Relaxed surfaces of Ga3Hf6SiGe6Te2 (Imm2)

Miller indices refer to the conventional cell with roughly a = 3.8 Å, b = 3.8 Å, c = 48.0 Å. A slab's termination, or an adsorbate's site, needn't be the most stable one. Unless it was free, the lattice is the bulk crystal's, which may come from another functional.

A (101) slab (18 Ga, 36 Ge, 36 Hf, 6 Si and 12 Te atoms), relaxed in r2SCAN+rVV10 with the first 40 atoms held:
108
Lattice="7.5083 0 0 -1.8771 24.3799 0 0 0 26.1831" pbc="T T F"
Te 0 13.144 11.228
Te 3.754 13.144 11.228
Ge 1.877 16.538 11.489
Ge 5.631 16.538 11.489
Hf 0 18.685 11.654
Hf 3.754 18.685 11.654
Hf 1.877 21.703 11.886
Hf 5.631 21.703 11.886
Ga 0 23.953 12.059
Ga 3.754 23.953 12.059
Si 0 2.229 12.263
Si 3.754 2.229 12.263
Hf 1.877 4.664 12.45
Hf 5.631 4.664 12.45
Ga 0 6.886 12.621
Ga 3.754 6.886 12.621
Te 1.877 10.24 12.879
Te 5.631 10.24 12.879
Hf 1.877 14.28 13.19
Hf 5.631 14.28 13.19
Ge 0 16.382 13.352
Ge 3.754 16.382 13.352
Ge 1.877 19.303 13.576
Ge 5.631 19.303 13.576
Ge 0 21.184 13.721
Ge 3.754 21.184 13.721
Ga 1.877 23.801 13.922
Ga 5.631 23.801 13.922
Hf 1.877 1.638 14.093
Hf 5.631 1.638 14.093
Ge 0 3.861 14.264
Ge 3.754 3.861 14.264
Ge 1.877 6.7 14.482
Ge 5.631 6.7 14.482
Hf 0 8.866 14.648
Hf 3.754 8.866 14.648
Te 0 12.857 14.955
Te 3.754 12.857 14.955
Ge 1.877 16.251 15.216
Ge 5.631 16.251 15.216
Te 0.074 13.669 7.49
Ge 5.684 16.96 7.749
Ge 1.83 16.981 7.769
Hf 3.761 19.112 8.044
Hf -0.004 19.123 8.06
Hf 1.892 21.841 8.073
Hf 5.615 21.838 8.073
Ga -0.003 24.013 8.24
Ga 3.756 24.052 8.244
Si -0.03 2.87 8.511
Si 3.784 2.87 8.513
Te 1.878 9.471 8.642
Hf 1.877 4.771 8.81
Hf 5.631 4.869 8.82
Ga 0.17 7.008 8.81
Ga 3.583 7.009 8.811
Te 5.639 10.31 9.07
Hf 5.763 14.633 9.45
Ge 3.765 16.655 9.417
Hf 1.766 14.648 9.488
Ge -0.002 16.767 9.588
Ge 1.885 19.614 9.891
Ge 5.624 19.62 9.898
Ge 0 21.592 9.943
Ge 3.754 21.61 9.957
Ga 1.872 24.066 10.106
Ga 5.636 24.067 10.108
Hf 1.877 1.912 10.284
Hf 5.631 1.919 10.289
Ge -0.003 4.132 10.601
Ge 3.757 4.134 10.601
Ge 5.63 7.051 10.635
Ge 1.877 6.93 10.805
Hf 0.003 9.147 10.909
Hf 3.748 9.14 10.911
Hf -0.001 18.397 15.383
Hf 3.755 18.451 15.351
Hf 1.869 21.345 15.663
Hf 5.639 21.345 15.664
Ga 0 23.607 15.808
Ga 3.753 23.592 15.819
Si 0 1.97 15.974
Si 3.754 1.971 15.973
Hf 1.878 4.303 16.268
Hf 5.631 4.299 16.257
Ga 0.003 6.497 16.29
Ga 3.752 6.511 16.297
Te 1.865 10.061 16.701
Te 5.647 10.074 16.723
Hf 2.011 14.058 16.818
Hf 5.496 14.057 16.817
Ge 3.751 16.192 17.005
Ge 0.004 16.1 17.104
Ge 0 20.525 17.485
Ge 3.754 20.553 17.498
Ge 1.881 18.897 17.606
Ge 5.627 18.895 17.604
Ga 1.871 23.652 17.589
Ga 5.637 23.654 17.587
Hf 1.878 1.387 17.756
Hf 5.631 1.387 17.751
Ge -0.002 3.313 18.054
Ge 3.756 3.314 18.055
Hf -0.002 8.406 18.05
Hf 3.756 8.433 18.059
Ge 1.889 6.419 18.159
Ge 5.621 6.425 18.157
Te 3.753 13.047 18.837

A (015) slab (18 Ga, 36 Ge, 36 Hf, 6 Si and 12 Te atoms), relaxed in r2SCAN+rVV10 with the first 42 atoms held:
108
Lattice="7.4774 0 0 1.8694 26.057 0 0 0 25.5066" pbc="T T F"
Si 1.869 0.217 10.613
Si 5.608 0.217 10.613
Te 1.869 14.843 11.002
Te 5.608 14.843 11.002
Ge 1.869 24.612 11.255
Ge 5.608 24.612 11.255
Ga 1.869 3.377 11.405
Ga 5.608 3.377 11.405
Ge 3.739 8.27 11.528
Ge 7.477 8.27 11.528
Te 3.739 18.102 11.756
Te 7.477 18.102 11.756
Hf 3.739 1.311 12.203
Hf 7.477 1.311 12.203
Ge 3.739 11.679 12.224
Ge 7.477 11.679 12.224
Hf 1.869 6.159 12.343
Hf 5.608 6.159 12.343
Ga 3.739 21.917 12.296
Ga 7.477 21.917 12.296
Hf 1.869 9.659 13.004
Hf 5.608 9.659 13.004
Hf 1.869 19.93 13.063
Hf 5.608 19.93 13.063
Ga 3.739 4.062 13.153
Ga 7.477 4.062 13.153
Hf 3.739 14.322 13.216
Hf 7.477 14.322 13.216
Hf 3.739 24.672 13.244
Hf 7.477 24.672 13.244
Ge 3.739 7.187 13.958
Ge 7.477 7.187 13.958
Ge 1.869 12.344 13.979
Ge 5.608 12.344 13.979
Ge 1.869 22.633 14.031
Ge 5.608 22.633 14.031
Si 1.869 1.569 14.115
Si 5.608 1.569 14.115
Te 1.869 16.196 14.504
Te 5.608 16.196 14.504
Ge 1.869 25.965 14.757
Ge 5.608 25.965 14.757
Te 1.888 13.483 7.598
Te 3.743 18.377 7.553
Ge 1.775 23.283 7.623
Ge 3.74 6.637 8.047
Ge 7.473 6.634 8.046
Te 7.454 17.332 8.027
Ga 1.832 1.811 8.051
Ga 5.647 1.799 8.104
Ga 3.055 21.017 8.147
Ga 7.98 20.941 8.349
Ge 5.603 21.634 8.305
Ge 3.691 10.318 8.692
Ge 7.521 10.324 8.683
Hf 1.875 25.793 8.691
Hf 1.87 4.803 8.805
Hf 5.607 4.808 8.826
Hf 5.597 25.931 8.754
Ga 3.726 2.731 9.532
Hf 1.868 8.197 9.516
Hf 5.61 8.209 9.529
Hf 5.697 18.927 9.526
Ga 7.49 2.765 9.583
Hf 1.798 18.752 9.58
Hf 7.596 12.905 9.744
Hf 3.75 23.325 9.73
Hf 3.622 12.907 9.753
Hf 7.461 23.379 9.774
Ge 5.611 10.927 10.285
Ge 3.739 5.893 10.445
Ge 7.477 5.887 10.445
Ge 1.867 10.882 10.432
Ge 1.895 21.365 10.598
Ge 5.612 21.383 10.745
Ga 1.87 4.754 14.669
Ga 5.609 4.641 14.832
Ge 3.715 9.529 14.984
Ge 7.502 9.529 14.984
Te 3.731 19.529 15.434
Te 7.483 19.502 15.454
Hf 3.639 2.676 15.744
Hf 7.579 2.679 15.746
Ge 3.723 12.959 15.81
Ge 7.492 12.96 15.81
Hf 5.609 7.491 15.925
Ga 3.734 23.439 15.877
Ga 7.474 23.465 15.892
Hf 1.869 7.4 15.999
Hf 5.607 10.863 16.395
Hf 1.855 21.502 16.387
Hf 5.619 21.499 16.405
Hf 1.869 10.923 16.456
Hf 3.869 15.497 16.635
Hf 7.345 15.498 16.636
Hf 1.866 0.044 16.687
Hf 5.609 0.202 16.712
Si 1.867 4.601 17.009
Ga 4.261 5.23 17.02
Ga 6.949 5.228 17.029
Ge 3.731 8.998 17.404
Ge 7.485 8.999 17.404
Si 5.607 2.925 17.507
Ge 5.608 13.445 17.487
Ge 1.85 24.112 17.525
Ge 5.61 24.119 17.52
Ge 1.869 13.559 17.576
Te 5.603 17.001 18.302
